Relaxed structures from a DFT study of Ca in place of Pb at the head-to-tail 90° domain wall on (101) in tetragonal PbTiO3

They can include metastable forms and reference structures, such as a clean host or a free molecule. Learned potentials proposed many of the starting structures, and made any amorphous part.

The defect with the wall at one place (CaO156Pb51Ti52), relaxed in r2SCAN+rVV10:
260
Lattice="5.7218 7.7498 0 -5.7218 7.7498 0 2.3966 -0.0001 37.0891" pbc="T T T"
O 1.13 1.938 0.39
O -1.719 5.813 0.447
O 1.13 5.813 0.39
O 4.002 5.813 0.447
O -1.719 9.688 0.447
O 1.13 9.688 0.39
O 4.002 9.688 0.447
O 1.13 13.563 0.39
O -0.269 3.876 1.814
O -0.269 7.75 1.814
O 5.453 7.75 1.815
O -0.269 11.625 1.814
Ti -0.46 1.938 2.076
Ti -0.46 5.813 2.076
Ti -0.46 9.688 2.076
Ti -0.46 13.563 2.076
Pb 2.3 3.876 2.208
Pb -3.421 7.751 2.208
Pb 2.3 7.751 2.208
Pb 2.3 11.626 2.208
O 1.08 1.938 3.252
O -1.781 5.813 3.265
O 1.08 5.813 3.252
O 3.941 5.813 3.265
O -1.781 9.688 3.265
O 1.08 9.688 3.252
O 3.941 9.688 3.265
O 1.08 13.563 3.252
O 2.399 3.876 4.668
O -3.323 7.751 4.668
O 2.399 7.751 4.669
O 2.399 11.626 4.668
Ti -3.57 5.813 4.94
Ti 2.152 5.813 4.94
Ti -3.57 9.688 4.94
Ti 2.152 9.688 4.94
Pb -0.825 3.876 5.055
Pb -0.826 7.751 5.054
Pb 4.897 7.751 5.055
Pb -0.825 11.625 5.055
O 0.842 1.939 6.117
O -2.01 5.813 6.111
O 0.843 5.813 6.118
O 3.712 5.813 6.11
O -2.01 9.688 6.111
O 0.843 9.688 6.118
O 3.712 9.688 6.11
O 0.842 13.563 6.117
O -0.703 3.876 7.534
O -0.703 7.751 7.534
O 5.019 7.751 7.535
O -0.703 11.625 7.534
Ti -0.957 5.814 7.799
Ti 4.765 5.813 7.799
Ti -0.957 9.688 7.799
Ti 4.765 9.689 7.799
Pb 1.787 3.875 7.923
Pb -3.935 7.751 7.925
Pb 1.787 7.751 7.923
Pb 1.787 11.626 7.923
O 0.608 1.939 8.971
O -2.265 5.814 8.978
O 0.608 5.814 8.973
O 3.457 5.813 8.977
O -2.265 9.688 8.978
O 0.608 9.688 8.973
O 3.457 9.689 8.977
O 0.608 13.563 8.971
O 1.913 3.876 10.396
O -3.811 7.751 10.397
O 1.917 7.751 10.396
O 1.913 11.626 10.396
Ti 1.658 1.939 10.663
Ti 1.661 5.814 10.661
Ti 1.661 9.688 10.661
Ti 1.658 13.562 10.663
Pb -1.317 3.881 10.781
Pb -1.321 7.751 10.786
Pb 4.405 7.751 10.779
Pb -1.317 11.621 10.781
O 0.351 1.942 11.842
O -2.496 5.815 11.83
O 0.359 5.819 11.847
O 3.231 5.811 11.825
O -2.496 9.687 11.83
O 0.359 9.683 11.847
O 3.231 9.691 11.824
O 0.351 13.56 11.842
O -1.191 3.883 13.253
O -1.201 7.751 13.259
O 4.528 7.751 13.257
O -1.191 11.619 13.253
Ti -1.454 5.814 13.528
Ti 4.28 5.809 13.514
Ti -1.454 9.688 13.528
Ti 4.28 9.693 13.514
Pb -4.424 7.751 13.644
Pb 1.292 7.751 13.638
Pb 1.294 3.885 13.652
Pb 1.294 11.616 13.652
O 0.117 1.946 14.692
O -2.772 5.803 14.694
O 0.103 5.823 14.717
O 2.966 5.801 14.686
O -2.772 9.699 14.694
O 0.103 9.678 14.717
O 2.966 9.701 14.686
O 0.117 13.556 14.692
O 1.416 3.888 16.138
O -4.306 7.751 16.108
O 1.462 7.751 16.105
O 1.416 11.614 16.138
Ti 1.177 1.94 16.38
Ti 1.177 5.836 16.395
Ti 1.178 9.666 16.395
Ti 1.177 13.561 16.38
Pb 3.893 3.887 16.505
Pb -1.809 7.751 16.518
Pb 3.95 7.751 16.468
Pb 3.893 11.615 16.505
O -2.972 5.824 17.538
O 2.765 5.821 17.513
O -2.972 9.678 17.538
O 2.765 9.681 17.512
O -0.133 1.934 17.557
O -0.064 5.932 17.645
O -0.064 9.57 17.645
O -0.133 13.568 17.557
O 4.014 7.751 18.929
O 4.002 3.879 18.969
O -1.699 7.751 18.994
O 4.002 11.623 18.969
Ti 3.774 5.83 19.236
Ti 3.774 9.671 19.236
Pb 0.792 3.878 19.334
Ti -1.926 5.824 19.265
Pb 6.528 7.75 19.339
Ti -1.926 9.677 19.265
Pb 0.793 11.623 19.334
Ca 0.718 7.75 19.385
O 2.371 5.914 20.34
O 2.371 9.588 20.339
O 2.438 1.926 20.428
O -0.407 5.814 20.401
O 5.298 5.825 20.399
O -0.407 9.688 20.402
O 5.298 9.677 20.399
O 2.438 13.576 20.428
O 0.984 3.878 21.771
O 0.915 7.751 21.784
O 6.688 7.751 21.805
O 0.984 11.623 21.771
Ti 0.968 5.831 22.032
Ti 0.968 9.669 22.032
Ti 0.989 1.942 22.056
Ti 0.989 13.558 22.056
Pb 3.84 3.875 22.187
Pb -1.879 7.749 22.179
Pb 3.844 7.749 22.173
Pb 3.84 11.623 22.187
O 2.4 1.944 23.221
O -0.474 5.798 23.239
O 2.404 5.827 23.177
O 5.259 5.799 23.246
O -0.473 9.703 23.239
O 2.405 9.675 23.177
O 5.259 9.702 23.246
O 2.4 13.557 23.221
O 3.87 3.879 24.628
O -1.838 7.75 24.63
O 3.887 7.75 24.623
O 3.87 11.621 24.628
Ti -1.613 5.812 24.899
Ti 4.115 5.814 24.899
Ti -1.613 9.688 24.899
Ti 4.115 9.685 24.899
Pb 1.357 3.878 25.012
Pb 1.36 7.75 25.009
Pb 7.081 7.75 25.016
Pb 1.357 11.621 25.012
O 2.556 1.937 26.069
O -0.304 5.809 26.083
O 2.553 5.819 26.06
O 5.42 5.812 26.086
O -0.303 9.691 26.083
O 2.553 9.682 26.06
O 5.42 9.689 26.086
O 2.556 13.563 26.069
O 1.256 3.876 27.49
O 1.25 7.75 27.489
O 6.976 7.75 27.494
O 1.256 11.624 27.49
Ti 1.51 1.938 27.761
Ti 1.508 5.813 27.757
Ti 1.508 9.687 27.757
Ti 1.51 13.562 27.76
Pb 4.488 3.875 27.883
Pb -1.234 7.75 27.882
Pb 4.488 7.75 27.885
Pb 4.488 11.625 27.883
O 2.819 1.939 28.938
O -0.052 5.812 28.932
O 2.819 5.814 28.933
O 5.67 5.811 28.933
O -0.052 9.688 28.932
O 2.819 9.686 28.933
O 5.67 9.689 28.933
O 2.819 13.561 28.938
O 4.373 3.875 30.36
O -1.348 7.75 30.359
O 4.375 7.75 30.359
O 4.373 11.625 30.359
Ti -1.091 5.813 30.625
Ti 4.632 5.812 30.626
Ti -1.091 9.687 30.625
Ti 4.632 9.688 30.626
Pb 1.889 3.876 30.744
Pb 1.889 7.75 30.743
Pb 7.611 7.75 30.744
Pb 1.889 11.625 30.744
O 3.065 1.938 31.793
O 0.22 5.813 31.801
O 3.064 5.813 31.793
O 5.942 5.812 31.802
O 0.22 9.687 31.801
O 3.064 9.687 31.793
O 5.942 9.688 31.802
O 3.065 13.563 31.793
O 1.77 3.875 33.22
O 1.769 7.75 33.22
O 7.491 7.75 33.221
O 1.769 11.625 33.22
Ti 2.012 1.938 33.488
Ti 2.012 5.813 33.488
Ti 2.012 9.688 33.488
Ti 2.012 13.563 33.488
Pb 4.998 3.875 33.601
Pb -0.724 7.75 33.6
Pb 4.998 7.75 33.601
Pb 4.998 11.625 33.601
O 3.331 1.938 34.667
O 0.453 5.813 34.652
O 3.331 5.813 34.667
O 6.175 5.812 34.652
O 0.453 9.688 34.652
O 3.331 9.688 34.666
O 6.175 9.688 34.653
O 3.331 13.562 34.667
O 4.859 3.875 36.064
O -0.862 7.75 36.064
O 4.86 7.75 36.064
O 4.859 11.625 36.064
Ti -0.687 5.813 36.346
Ti 5.035 5.813 36.346
Ti -0.687 9.688 36.346
Ti 5.035 9.688 36.346
Pb 2.288 3.875 36.432
Pb 2.288 7.75 36.432
Pb 8.01 7.75 36.432
Pb 2.288 11.626 36.432

The defect with the wall at one place (CaO156Pb51Ti52), relaxed in r2SCAN+rVV10:
260
Lattice="5.7218 7.7498 0 -5.7218 7.7498 0 2.1353 -0.0001 37.0891" pbc="T T T"
O 1.123 1.938 0.39
O -1.726 5.813 0.447
O 1.123 5.813 0.39
O 3.996 5.813 0.447
O -1.726 9.688 0.447
O 1.123 9.688 0.39
O 3.996 9.688 0.447
O 1.123 13.563 0.39
O -0.275 3.876 1.815
O -0.275 7.751 1.815
O 5.447 7.75 1.815
O -0.275 11.625 1.815
Ti -0.467 1.938 2.074
Ti -0.467 5.813 2.074
Ti -0.467 9.688 2.074
Ti -0.467 13.563 2.074
Pb 2.293 3.876 2.204
Pb -3.429 7.751 2.204
Pb 2.293 7.751 2.204
Pb 2.293 11.626 2.204
O 1.074 1.938 3.251
O -1.787 5.813 3.265
O 1.074 5.813 3.251
O 3.935 5.813 3.264
O -1.787 9.688 3.265
O 1.074 9.688 3.251
O 3.935 9.688 3.264
O 1.074 13.563 3.251
O 2.394 3.876 4.668
O -3.328 7.751 4.668
O 2.394 7.751 4.668
O 2.394 11.626 4.668
Ti -3.576 5.813 4.937
Ti 2.146 5.813 4.937
Ti -3.576 9.688 4.937
Ti 2.146 9.688 4.937
Pb -0.832 3.876 5.05
Pb -0.832 7.751 5.049
Pb 4.89 7.751 5.05
Pb -0.832 11.625 5.05
O 0.838 1.939 6.116
O -2.015 5.813 6.109
O 0.838 5.813 6.116
O 3.707 5.813 6.108
O -2.015 9.688 6.109
O 0.838 9.688 6.116
O 3.707 9.688 6.108
O 0.838 13.563 6.116
O -0.706 3.876 7.532
O -0.706 7.751 7.532
O 5.015 7.751 7.532
O -0.706 11.625 7.532
Ti -0.961 1.939 7.795
Ti -0.962 5.814 7.795
Ti -0.962 9.688 7.795
Ti -0.962 13.563 7.795
Pb 1.782 3.875 7.918
Pb -3.94 7.751 7.92
Pb 1.783 7.751 7.917
Pb 1.782 11.626 7.918
O 0.605 1.939 8.969
O -2.268 5.814 8.975
O 0.605 5.814 8.97
O 3.453 5.813 8.974
O -2.268 9.688 8.975
O 0.605 9.688 8.97
O 3.453 9.689 8.974
O 0.605 13.563 8.969
O 1.911 3.876 10.393
O -3.813 7.751 10.394
O 1.916 7.751 10.393
O 1.911 11.626 10.393
Ti 1.655 1.939 10.658
Ti 1.658 5.814 10.655
Ti 1.658 9.688 10.655
Ti 1.655 13.562 10.658
Pb -1.32 3.881 10.774
Pb -1.324 7.751 10.778
Pb 4.403 7.751 10.771
Pb -1.32 11.62 10.774
O 0.35 1.941 11.84
O -2.497 5.815 11.825
O 0.358 5.819 11.844
O 3.23 5.811 11.818
O -2.497 9.687 11.825
O 0.358 9.682 11.844
O 3.231 9.691 11.818
O 0.35 13.56 11.84
O -1.191 3.883 13.248
O -1.191 11.618 13.248
O -1.202 7.751 13.254
O 4.529 7.751 13.252
Ti -1.455 5.814 13.521
Ti 4.279 5.809 13.505
Ti -1.455 9.687 13.521
Ti 4.279 9.693 13.505
Pb 1.293 3.886 13.645
Pb -4.425 7.751 13.638
Pb 1.292 7.751 13.63
Pb 1.293 11.615 13.645
O 0.115 1.946 14.688
O -2.773 5.802 14.687
O 0.101 5.824 14.713
O 2.966 5.8 14.677
O -2.773 9.699 14.687
O 0.101 9.678 14.713
O 2.966 9.702 14.676
O 0.115 13.555 14.688
O 1.417 3.889 16.132
O -4.305 7.751 16.105
O 1.465 7.75 16.095
O 1.417 11.612 16.133
Ti 1.173 1.941 16.372
Ti 1.173 5.837 16.388
Ti 1.174 9.664 16.388
Ti 1.173 13.56 16.372
Pb -1.829 3.865 16.494
Pb -1.808 7.751 16.511
Pb 3.951 7.751 16.454
Pb -1.829 11.636 16.494
O -2.97 5.821 17.527
O 2.77 5.819 17.497
O -2.97 9.68 17.527
O 2.77 9.682 17.497
O -0.13 1.936 17.554
O -0.059 5.936 17.643
O -0.058 9.565 17.644
O -0.13 13.565 17.554
O 4.019 7.75 18.921
O -1.726 3.873 18.967
O -1.715 7.751 18.991
O -1.726 11.628 18.967
Ti 3.747 5.831 19.218
Ti 3.747 9.67 19.218
Pb 0.759 3.885 19.343
Ti -1.961 5.824 19.251
Pb 6.496 7.75 19.343
Ti -1.961 9.677 19.251
Pb 0.759 11.616 19.344
Ca 0.683 7.75 19.406
O 2.357 5.923 20.309
O 2.356 9.577 20.308
O 2.418 1.929 20.405
O -0.426 5.818 20.412
O 5.283 5.825 20.411
O -0.426 9.683 20.412
O 5.283 9.676 20.411
O 2.418 13.572 20.405
O 0.921 3.88 21.786
O 0.878 7.75 21.803
O 6.634 7.75 21.817
O 0.921 11.621 21.786
Ti 0.733 1.942 22.078
Ti 0.718 5.831 22.067
Ti 0.718 9.67 22.067
Ti 0.733 13.559 22.078
Pb 3.473 3.873 22.178
Pb -2.251 7.75 22.17
Pb 3.469 7.75 22.154
Pb 3.474 11.628 22.178
O 2.248 1.947 23.213
O 2.254 5.819 23.183
O 2.254 9.682 23.182
O 2.249 13.554 23.213
O -0.629 5.804 23.279
O 5.104 5.803 23.283
O -0.629 9.697 23.279
O 5.104 9.698 23.283
O 3.641 3.878 24.637
O -2.077 7.75 24.643
O 3.65 7.75 24.636
O 3.641 11.623 24.637
Ti -1.878 5.813 24.9
Ti 3.848 5.816 24.896
Ti -1.878 9.688 24.9
Ti 3.848 9.685 24.896
Pb 1.085 3.877 25.027
Pb 1.088 7.75 25.028
Pb 6.807 7.75 25.03
Pb 1.085 11.624 25.027
O 2.299 1.939 26.073
O -0.563 5.811 26.095
O 2.297 5.816 26.066
O 5.159 5.813 26.095
O -0.563 9.69 26.095
O 2.297 9.685 26.066
O 5.159 9.688 26.094
O 2.299 13.561 26.073
O 0.993 3.876 27.493
O 0.99 7.75 27.491
O 6.715 7.75 27.494
O 0.993 11.625 27.493
Ti 1.245 1.938 27.764
Ti 1.244 5.813 27.762
Ti 1.244 9.688 27.762
Ti 1.245 13.562 27.764
Pb 4.224 3.876 27.877
Pb -1.498 7.75 27.877
Pb 4.223 7.75 27.878
Pb 4.223 11.625 27.878
O 2.555 1.939 28.94
O -0.313 5.813 28.937
O 2.555 5.814 28.936
O 5.408 5.812 28.937
O -0.313 9.688 28.937
O 2.555 9.687 28.936
O 5.408 9.688 28.937
O 2.555 13.562 28.94
O 4.108 3.876 30.362
O -1.614 7.75 30.362
O 4.108 7.75 30.362
O 4.108 11.625 30.362
Ti -1.356 5.813 30.626
Ti 4.367 5.813 30.626
Ti -1.356 9.688 30.626
Ti 4.367 9.688 30.626
Pb 1.625 3.876 30.744
Pb 1.625 7.75 30.744
Pb 7.348 7.75 30.744
Pb 1.626 11.625 30.744
O 2.798 1.938 31.795
O -0.047 5.813 31.804
O 2.798 5.813 31.795
O 5.675 5.813 31.805
O -0.047 9.688 31.804
O 2.798 9.688 31.794
O 5.675 9.688 31.805
O 2.798 13.563 31.795
O 1.502 3.876 33.222
O 1.502 7.75 33.222
O 7.224 7.75 33.223
O 1.502 11.625 33.222
Ti 1.746 1.938 33.487
Ti 1.746 5.813 33.487
Ti 1.745 9.688 33.487
Ti 1.746 13.563 33.487
Pb 4.732 3.875 33.599
Pb -0.99 7.75 33.598
Pb 4.732 7.75 33.599
Pb 4.732 11.626 33.598
O 3.064 1.938 34.668
O 0.186 5.813 34.653
O 3.063 5.813 34.668
O 5.908 5.813 34.653
O 0.186 9.688 34.653
O 3.063 9.688 34.668
O 5.908 9.688 34.653
O 3.064 13.563 34.668
O 4.591 3.875 36.065
O -1.131 7.75 36.065
O 4.591 7.75 36.065
O 4.591 11.625 36.065
Ti -0.954 5.813 36.344
Ti 4.767 5.813 36.344
Ti -0.954 9.688 36.344
Ti 4.767 9.688 36.344
Pb 2.021 3.876 36.429
Pb 2.021 7.751 36.429
Pb 7.743 7.75 36.429
Pb 2.021 11.626 36.429

The defect with the wall at one place (CaO156Pb51Ti52), relaxed in r2SCAN+rVV10:
260
Lattice="5.7218 7.7498 0 -5.7218 7.7498 0 3.587 -0.0001 37.0891" pbc="T T T"
O -4.181 5.813 0.396
O 1.541 5.813 0.396
O -4.181 9.688 0.396
O 1.541 9.688 0.396
O -1.31 1.938 0.454
O -1.31 5.813 0.453
O -1.31 9.688 0.453
O -1.31 13.563 0.454
O 0.138 3.876 1.821
O 0.138 7.751 1.821
O 5.86 7.751 1.821
O 0.138 11.626 1.821
Ti -0.052 1.938 2.08
Ti -0.052 5.813 2.08
Ti -0.052 9.688 2.08
Ti -0.052 13.563 2.08
Pb 2.71 3.876 2.211
Pb -3.012 7.751 2.211
Pb 2.71 7.751 2.211
Pb 2.71 11.626 2.211
O 1.487 1.939 3.256
O -1.374 5.813 3.27
O 1.486 5.813 3.257
O 4.348 5.814 3.271
O -1.374 9.688 3.27
O 1.486 9.688 3.256
O 4.348 9.688 3.271
O 1.487 13.563 3.256
O 2.8 3.876 4.675
O -2.922 7.751 4.675
O 2.799 7.751 4.675
O 2.8 11.625 4.675
Ti -3.173 5.813 4.944
Ti 2.549 5.813 4.945
Ti -3.173 9.688 4.944
Ti 2.549 9.688 4.945
Pb -0.429 3.875 5.058
Pb -0.429 7.751 5.058
Pb 5.293 7.751 5.058
Pb -0.429 11.626 5.058
O 1.239 1.938 6.121
O -1.614 5.814 6.116
O 1.238 5.812 6.121
O 4.107 5.814 6.118
O -1.614 9.688 6.116
O 1.238 9.689 6.121
O 4.107 9.687 6.118
O 1.239 13.563 6.121
O -0.314 3.875 7.541
O -0.313 7.751 7.543
O 5.41 7.751 7.544
O -0.314 11.626 7.541
Ti -0.572 1.938 7.807
Ti -0.571 5.813 7.806
Ti -0.571 9.689 7.806
Ti -0.572 13.563 7.807
Pb 2.169 3.876 7.924
Pb -3.552 7.751 7.924
Pb 2.169 7.751 7.926
Pb 2.169 11.625 7.924
O 0.997 1.941 8.974
O -1.88 5.813 8.985
O 0.997 5.811 8.974
O 3.843 5.814 8.989
O -1.88 9.688 8.985
O 0.997 9.69 8.974
O 3.843 9.687 8.989
O 0.997 13.56 8.974
O 2.293 3.878 10.406
O -3.434 7.751 10.401
O 2.286 7.751 10.401
O 2.293 11.624 10.406
Ti 2.043 1.939 10.667
Ti 2.043 5.814 10.669
Ti 2.043 9.688 10.669
Ti 2.043 13.563 10.667
Pb -0.944 3.87 10.781
Pb -0.946 7.751 10.776
Pb 4.777 7.751 10.788
Pb -0.944 11.631 10.781
O 0.725 1.94 11.845
O -2.119 5.816 11.834
O 0.72 5.811 11.842
O 3.598 5.823 11.849
O -2.119 9.685 11.834
O 0.72 9.69 11.842
O 3.597 9.678 11.849
O 0.725 13.562 11.845
O -0.815 3.87 13.242
O -0.815 11.631 13.242
O -0.801 7.751 13.252
O 4.932 7.751 13.26
Ti -0.995 5.807 13.521
Ti 4.733 5.814 13.54
Ti -0.995 9.694 13.521
Ti 4.733 9.687 13.54
Pb 1.754 3.88 13.616
Pb -3.971 7.751 13.613
Pb 1.735 7.75 13.601
Pb 1.754 11.621 13.616
O 0.525 5.795 14.643
O 0.525 9.706 14.643
O 0.538 1.956 14.654
O -2.345 5.805 14.723
O -2.345 9.696 14.723
O 0.538 13.545 14.654
O 3.392 5.822 14.755
O 3.392 9.679 14.755
O 1.927 3.89 16.11
O -3.8 7.75 16.077
O 1.873 7.75 16.059
O 1.927 11.611 16.111
Ti 2.1 1.942 16.344
Ti 2.1 13.559 16.344
Ti 2.105 5.836 16.355
Pb -0.701 7.75 16.44
Ti 2.105 9.665 16.355
Pb -0.632 3.894 16.475
Pb 5.057 7.75 16.501
Pb -0.632 11.606 16.475
O 0.552 1.933 17.504
O -2.307 5.818 17.538
O 0.528 5.819 17.472
O -2.307 9.683 17.538
O 0.528 9.682 17.472
O 0.552 13.568 17.504
O 3.343 5.942 17.626
O 3.342 9.559 17.626
O -0.711 3.877 18.937
O -0.735 7.75 18.893
O -0.711 11.623 18.937
O 5.011 7.75 18.961
Ti -0.451 5.832 19.191
Ti 5.26 5.824 19.226
Ti -0.45 9.668 19.191
Ti 5.26 9.677 19.226
Pb 2.53 3.889 19.321
Pb -3.21 7.75 19.318
Pb 2.53 11.612 19.321
Ca 2.609 7.75 19.391
O 0.933 5.927 20.275
O 0.933 9.573 20.275
O 0.871 1.932 20.376
O -1.985 5.824 20.392
O 3.724 5.824 20.393
O -1.985 9.677 20.392
O 3.724 9.677 20.393
O 0.871 13.568 20.377
O 2.396 3.882 21.784
O -3.318 7.75 21.813
O 2.424 7.75 21.803
O 2.396 11.619 21.784
Ti 2.667 1.941 22.056
Ti 2.675 5.828 22.053
Ti 2.676 9.672 22.054
Ti 2.667 13.559 22.057
Pb -0.077 3.867 22.191
Pb -0.069 7.75 22.162
Pb 5.649 7.75 22.184
Pb -0.077 11.634 22.191
O 1.088 1.948 23.225
O 1.082 5.816 23.207
O 3.97 5.806 23.249
O 1.082 9.685 23.207
O 3.97 9.694 23.249
O 1.088 13.552 23.226
O -1.763 5.803 23.251
O -1.763 9.697 23.251
O -0.208 3.877 24.648
O -0.213 7.75 24.647
O -0.208 11.624 24.648
O 5.52 7.75 24.656
Ti 0.043 5.816 24.907
Ti 5.768 5.813 24.918
Ti 0.043 9.685 24.907
Ti 5.767 9.688 24.918
Pb 3.021 3.875 25.034
Pb -2.698 7.75 25.032
Pb 3.022 7.75 25.039
Pb 3.022 11.625 25.034
O 1.356 1.941 26.095
O -1.517 5.813 26.088
O 1.355 5.816 26.083
O 4.205 5.812 26.091
O -1.517 9.688 26.089
O 1.355 9.684 26.083
O 4.205 9.689 26.091
O 1.356 13.56 26.095
O 2.895 3.877 27.513
O -2.826 7.75 27.512
O 2.896 7.75 27.511
O 2.895 11.624 27.513
Ti 3.152 1.938 27.773
Ti 3.152 5.812 27.776
Ti 3.152 9.688 27.776
Ti 3.152 13.563 27.773
Pb 0.408 3.876 27.894
Pb 0.407 7.75 27.893
Pb 6.131 7.75 27.896
Pb 0.408 11.624 27.894
O 1.582 1.938 28.944
O 1.581 5.814 28.942
O 1.581 9.687 28.942
O 1.582 13.562 28.944
O -1.266 5.813 28.956
O 4.457 5.813 28.958
O -1.265 9.688 28.956
O 4.457 9.688 28.958
O 0.279 3.876 30.369
O 0.278 7.75 30.369
O 6.001 7.75 30.371
O 0.279 11.625 30.37
Ti 0.532 5.813 30.633
Ti 6.254 5.813 30.634
Ti 0.532 9.688 30.633
Ti 6.254 9.688 30.634
Pb 3.513 3.875 30.752
Pb -2.209 7.75 30.751
Pb 3.513 7.75 30.753
Pb 3.513 11.626 30.752
O 1.843 1.939 31.812
O -1.034 5.813 31.805
O 1.842 5.813 31.811
O 4.688 5.812 31.806
O -1.034 9.688 31.805
O 1.842 9.688 31.811
O 4.688 9.688 31.806
O 1.843 13.562 31.812
O 3.382 3.875 33.23
O -2.34 7.75 33.229
O 3.382 7.75 33.23
O 3.382 11.625 33.23
Ti 3.624 1.938 33.494
Ti 3.624 5.813 33.494
Ti 3.624 9.688 33.494
Ti 3.624 13.563 33.494
Pb 0.889 3.876 33.605
Pb 0.889 7.75 33.605
Pb 6.61 7.75 33.605
Pb 0.889 11.625 33.605
O 2.062 1.938 34.66
O -0.783 5.813 34.676
O 2.061 5.813 34.66
O 4.939 5.813 34.677
O -0.783 9.688 34.676
O 2.061 9.688 34.66
O 4.939 9.688 34.677
O 2.062 13.563 34.66
O 0.74 3.876 36.07
O 0.74 7.75 36.07
O 6.462 7.75 36.07
O 0.74 11.625 36.07
Ti 0.916 5.813 36.349
Ti 6.638 5.813 36.349
Ti 0.916 9.688 36.349
Ti 6.638 9.688 36.349
Pb 3.895 3.876 36.436
Pb -1.827 7.751 36.436
Pb 3.895 7.751 36.436
Pb 3.895 11.626 36.436
